Relaxed surfaces of MnIr2 (I4/mmm)

Miller indices refer to the conventional cell with roughly a = 2.7 Å, c = 11.1 Å. A slab's termination, or an adsorbate's site, needn't be the most stable one. Unless it was free, the lattice is the bulk crystal's, which may come from another functional.

A (103) slab (16 Ir and 8 Mn atoms), relaxed in r2SCAN:
24
Lattice="5.4328 0 0 1.3701 6.939 0 0 0 20.9477" pbc="T T F"
Mn 1.347 2.118 7.084
Mn 4.064 2.118 7.084
Ir 2.717 4.454 7.249
Ir 5.434 4.454 7.249
Ir 1.358 6.736 7.219
Ir 4.074 6.736 7.219
Mn 1.336 0.562 9.339
Mn 4.052 0.562 9.339
Ir 2.702 2.846 9.378
Ir 5.418 2.846 9.378
Ir 1.345 5.203 9.415
Ir 4.061 5.203 9.415
Ir 2.694 1.258 11.532
Ir 5.411 1.258 11.532
Ir 1.337 3.615 11.57
Ir 4.054 3.615 11.57
Mn 2.703 5.899 11.609
Mn 5.42 5.899 11.609
Ir 1.322 2.007 13.699
Ir 4.038 2.007 13.699
Ir 1.335 6.664 13.728
Ir 4.051 6.664 13.728
Mn 2.692 4.343 13.864
Mn 5.408 4.343 13.864

A (103) slab with N added as an adsorbate (32 Ir, 16 Mn and 1 N atoms, net moment 0.5 μB), relaxed in r2SCAN with the first 24 atoms held:
49
Lattice="-4.0627 6.939 0 -6.8029 -6.939 0 0 0 20.9477" pbc="T T F"
Mn -5.456 -4.821 5.834
Mn -6.802 2.118 5.834
Mn -4.086 2.118 5.834
Mn -1.369 2.118 5.834
Ir -6.802 -2.485 5.999
Ir -4.086 -2.485 5.999
Ir -8.162 -0.203 5.969
Ir -5.445 -0.203 5.969
Ir -2.729 -0.203 5.969
Ir -5.432 4.454 5.999
Ir -2.716 4.454 5.999
Ir -4.075 6.736 5.969
Ir -6.818 -4.093 8.128
Ir -4.101 -4.093 8.128
Mn -9.53 0.562 8.089
Mn -6.814 0.562 8.089
Mn -4.097 0.562 8.089
Mn -1.381 0.562 8.089
Ir -5.448 2.846 8.128
Ir -2.731 2.846 8.128
Ir -8.175 -1.735 8.165
Ir -5.458 -1.735 8.165
Ir -2.742 -1.735 8.165
Ir -4.088 5.203 8.165
Ir -6.823 -5.687 10.276
Ir -8.177 -3.335 10.317
Ir -5.451 -3.308 10.344
Ir -8.174 1.256 10.266
Ir -5.452 1.253 10.273
Ir -2.737 1.259 10.299
Ir -6.809 3.61 10.312
Ir -4.104 3.619 10.345
Mn -9.527 -1.051 10.354
Mn -6.818 -1.045 10.352
Mn -4.096 -1.041 10.371
Mn -1.385 -1.035 10.367
Ir -5.479 -4.941 12.445
Ir -6.827 1.985 12.435
Ir -4.111 1.979 12.443
Ir -1.384 1.985 12.441
Ir -8.184 -0.288 12.474
Ir -5.518 -0.287 12.464
Ir -4.038 6.652 12.465
Mn -6.827 -2.604 12.598
Ir -2.749 -0.225 12.617
Mn -5.422 4.287 12.649
Mn -2.735 4.32 12.604
Mn -4.142 -2.664 12.684
N -2.738 -1.808 13.592

A (103) slab with N added as an adsorbate (32 Ir, 16 Mn and 1 N atoms, net moment 0.6 μB), relaxed in r2SCAN with the first 24 atoms held:
49
Lattice="-4.0627 6.939 0 -6.8029 -6.939 0 0 0 20.9477" pbc="T T F"
Mn -5.456 -4.821 5.834
Mn -6.802 2.118 5.834
Mn -4.086 2.118 5.834
Mn -1.369 2.118 5.834
Ir -6.802 -2.485 5.999
Ir -4.086 -2.485 5.999
Ir -8.162 -0.203 5.969
Ir -5.445 -0.203 5.969
Ir -2.729 -0.203 5.969
Ir -5.432 4.454 5.999
Ir -2.716 4.454 5.999
Ir -4.075 6.736 5.969
Ir -6.818 -4.093 8.128
Ir -4.101 -4.093 8.128
Mn -9.53 0.562 8.089
Mn -6.814 0.562 8.089
Mn -4.097 0.562 8.089
Mn -1.381 0.562 8.089
Ir -5.448 2.846 8.128
Ir -2.731 2.846 8.128
Ir -8.175 -1.735 8.165
Ir -5.458 -1.735 8.165
Ir -2.742 -1.735 8.165
Ir -4.088 5.203 8.165
Ir -6.822 -5.664 10.302
Ir -8.175 -3.305 10.344
Ir -5.47 -3.32 10.296
Ir -8.176 1.267 10.284
Ir -5.465 1.264 10.279
Ir -2.729 1.256 10.262
Ir -6.826 3.635 10.346
Ir -4.095 3.62 10.315
Mn -9.535 -1.03 10.358
Mn -6.818 -1.04 10.356
Mn -4.1 -1.036 10.351
Mn -1.377 -1.038 10.358
Ir -6.782 1.994 12.435
Ir -4.103 1.998 12.435
Ir -1.448 1.999 12.444
Ir -5.475 -4.959 12.523
Ir -8.179 -0.282 12.467
Ir -5.46 -0.276 12.455
Ir -2.755 -0.297 12.469
Ir -4.107 6.653 12.476
Mn -6.852 -2.572 12.626
Mn -4.092 -2.597 12.628
Mn -5.453 4.334 12.615
Mn -2.743 4.348 12.611
N -5.473 -3.428 13.594

A (103) slab with O added as an adsorbate (32 Ir, 16 Mn and 1 O atoms, net moment 0.3 μB), relaxed in r2SCAN with the first 24 atoms held:
49
Lattice="-4.0627 6.939 0 -6.8029 -6.939 0 0 0 20.9477" pbc="T T F"
Mn -5.456 -4.821 5.834
Mn -6.802 2.118 5.834
Mn -4.086 2.118 5.834
Mn -1.369 2.118 5.834
Ir -6.802 -2.485 5.999
Ir -4.086 -2.485 5.999
Ir -8.162 -0.203 5.969
Ir -5.445 -0.203 5.969
Ir -2.729 -0.203 5.969
Ir -5.432 4.454 5.999
Ir -2.716 4.454 5.999
Ir -4.075 6.736 5.969
Ir -6.818 -4.093 8.128
Ir -4.101 -4.093 8.128
Mn -9.53 0.562 8.089
Mn -6.814 0.562 8.089
Mn -4.097 0.562 8.089
Mn -1.381 0.562 8.089
Ir -5.448 2.846 8.128
Ir -2.731 2.846 8.128
Ir -8.175 -1.735 8.165
Ir -5.458 -1.735 8.165
Ir -2.742 -1.735 8.165
Ir -4.088 5.203 8.165
Ir -6.83 -5.68 10.268
Ir -8.168 -3.307 10.348
Ir -5.466 -3.331 10.312
Ir -8.173 1.252 10.27
Ir -5.457 1.252 10.286
Ir -2.738 1.252 10.274
Ir -4.094 3.605 10.32
Mn -9.537 -1.046 10.354
Mn -6.812 -1.038 10.365
Mn -4.103 -1.032 10.362
Mn -1.381 -1.048 10.354
Ir -6.822 3.621 10.354
Ir -5.48 -4.956 12.43
Ir -6.83 1.975 12.442
Ir -4.107 1.983 12.439
Ir -1.4 2 12.448
Ir -8.228 -0.285 12.463
Ir -2.703 -0.282 12.463
Ir -4.102 6.653 12.475
Mn -4.088 -2.635 12.628
Ir -5.471 -0.236 12.574
Mn -5.455 4.323 12.603
Mn -2.743 4.337 12.601
Mn -6.844 -2.642 12.661
O -5.45 -1.887 13.7

A (103) slab with O added as an adsorbate (32 Ir, 16 Mn and 1 O atoms, net moment 0.1 μB), relaxed in r2SCAN with the first 24 atoms held:
49
Lattice="-4.0627 6.939 0 -6.8029 -6.939 0 0 0 20.9477" pbc="T T F"
Mn -5.456 -4.821 5.834
Mn -6.802 2.118 5.834
Mn -4.086 2.118 5.834
Mn -1.369 2.118 5.834
Ir -6.802 -2.485 5.999
Ir -4.086 -2.485 5.999
Ir -8.162 -0.203 5.969
Ir -5.445 -0.203 5.969
Ir -2.729 -0.203 5.969
Ir -5.432 4.454 5.999
Ir -2.716 4.454 5.999
Ir -4.075 6.736 5.969
Ir -6.818 -4.093 8.128
Ir -4.101 -4.093 8.128
Mn -9.53 0.562 8.089
Mn -6.814 0.562 8.089
Mn -4.097 0.562 8.089
Mn -1.381 0.562 8.089
Ir -5.448 2.846 8.128
Ir -2.731 2.846 8.128
Ir -8.175 -1.735 8.165
Ir -5.458 -1.735 8.165
Ir -2.742 -1.735 8.165
Ir -4.088 5.203 8.165
Ir -6.821 -5.668 10.291
Ir -8.178 -3.299 10.348
Ir -5.469 -3.322 10.301
Mn -4.101 -1.033 10.347
Ir -8.182 1.266 10.283
Ir -5.46 1.265 10.273
Ir -2.735 1.26 10.262
Ir -6.827 3.643 10.35
Ir -4.096 3.622 10.316
Mn -9.535 -1.034 10.352
Mn -6.819 -1.037 10.354
Mn -1.381 -1.036 10.356
Ir -6.797 1.986 12.433
Ir -4.105 2.005 12.435
Ir -1.433 1.99 12.44
Ir -5.484 -4.938 12.527
Ir -8.19 -0.274 12.466
Ir -5.463 -0.269 12.45
Ir -2.754 -0.297 12.468
Ir -4.1 6.668 12.467
Mn -6.847 -2.581 12.623
Mn -4.099 -2.611 12.613
Mn -5.455 4.337 12.615
Mn -2.743 4.348 12.61
O -5.479 -3.337 13.717

A (103) slab (32 Ir and 16 Mn atoms), relaxed in r2SCAN with the first 24 atoms held:
48
Lattice="-4.0627 6.939 0 -6.8029 -6.939 0 0 0 20.9477" pbc="T T F"
Mn -5.456 -4.821 5.834
Mn -6.802 2.118 5.834
Mn -4.086 2.118 5.834
Mn -1.369 2.118 5.834
Ir -6.802 -2.485 5.999
Ir -4.086 -2.485 5.999
Ir -8.162 -0.203 5.969
Ir -5.445 -0.203 5.969
Ir -2.729 -0.203 5.969
Ir -5.432 4.454 5.999
Ir -2.716 4.454 5.999
Ir -4.075 6.736 5.969
Ir -6.818 -4.093 8.128
Ir -4.101 -4.093 8.128
Mn -9.53 0.562 8.089
Mn -6.814 0.562 8.089
Mn -4.097 0.562 8.089
Mn -1.381 0.562 8.089
Ir -5.448 2.846 8.128
Ir -2.731 2.846 8.128
Ir -8.175 -1.735 8.165
Ir -5.458 -1.735 8.165
Ir -2.742 -1.735 8.165
Ir -4.088 5.203 8.165
Ir -6.825 -5.683 10.281
Ir -8.18 -3.325 10.319
Ir -5.464 -3.325 10.32
Ir -8.17 1.255 10.282
Ir -5.454 1.255 10.283
Ir -2.737 1.256 10.282
Ir -6.81 3.615 10.319
Ir -4.093 3.614 10.318
Mn -9.531 -1.041 10.361
Mn -6.814 -1.043 10.359
Mn -4.097 -1.041 10.359
Mn -1.38 -1.041 10.36
Ir -5.479 -4.93 12.446
Ir -6.826 2.009 12.446
Ir -4.11 2.009 12.448
Ir -1.394 2.01 12.448
Ir -8.182 -0.272 12.48
Ir -5.467 -0.272 12.481
Ir -2.749 -0.271 12.479
Ir -4.096 6.667 12.479
Mn -6.826 -2.594 12.615
Mn -4.11 -2.592 12.614
Mn -5.455 4.346 12.61
Mn -2.74 4.346 12.613
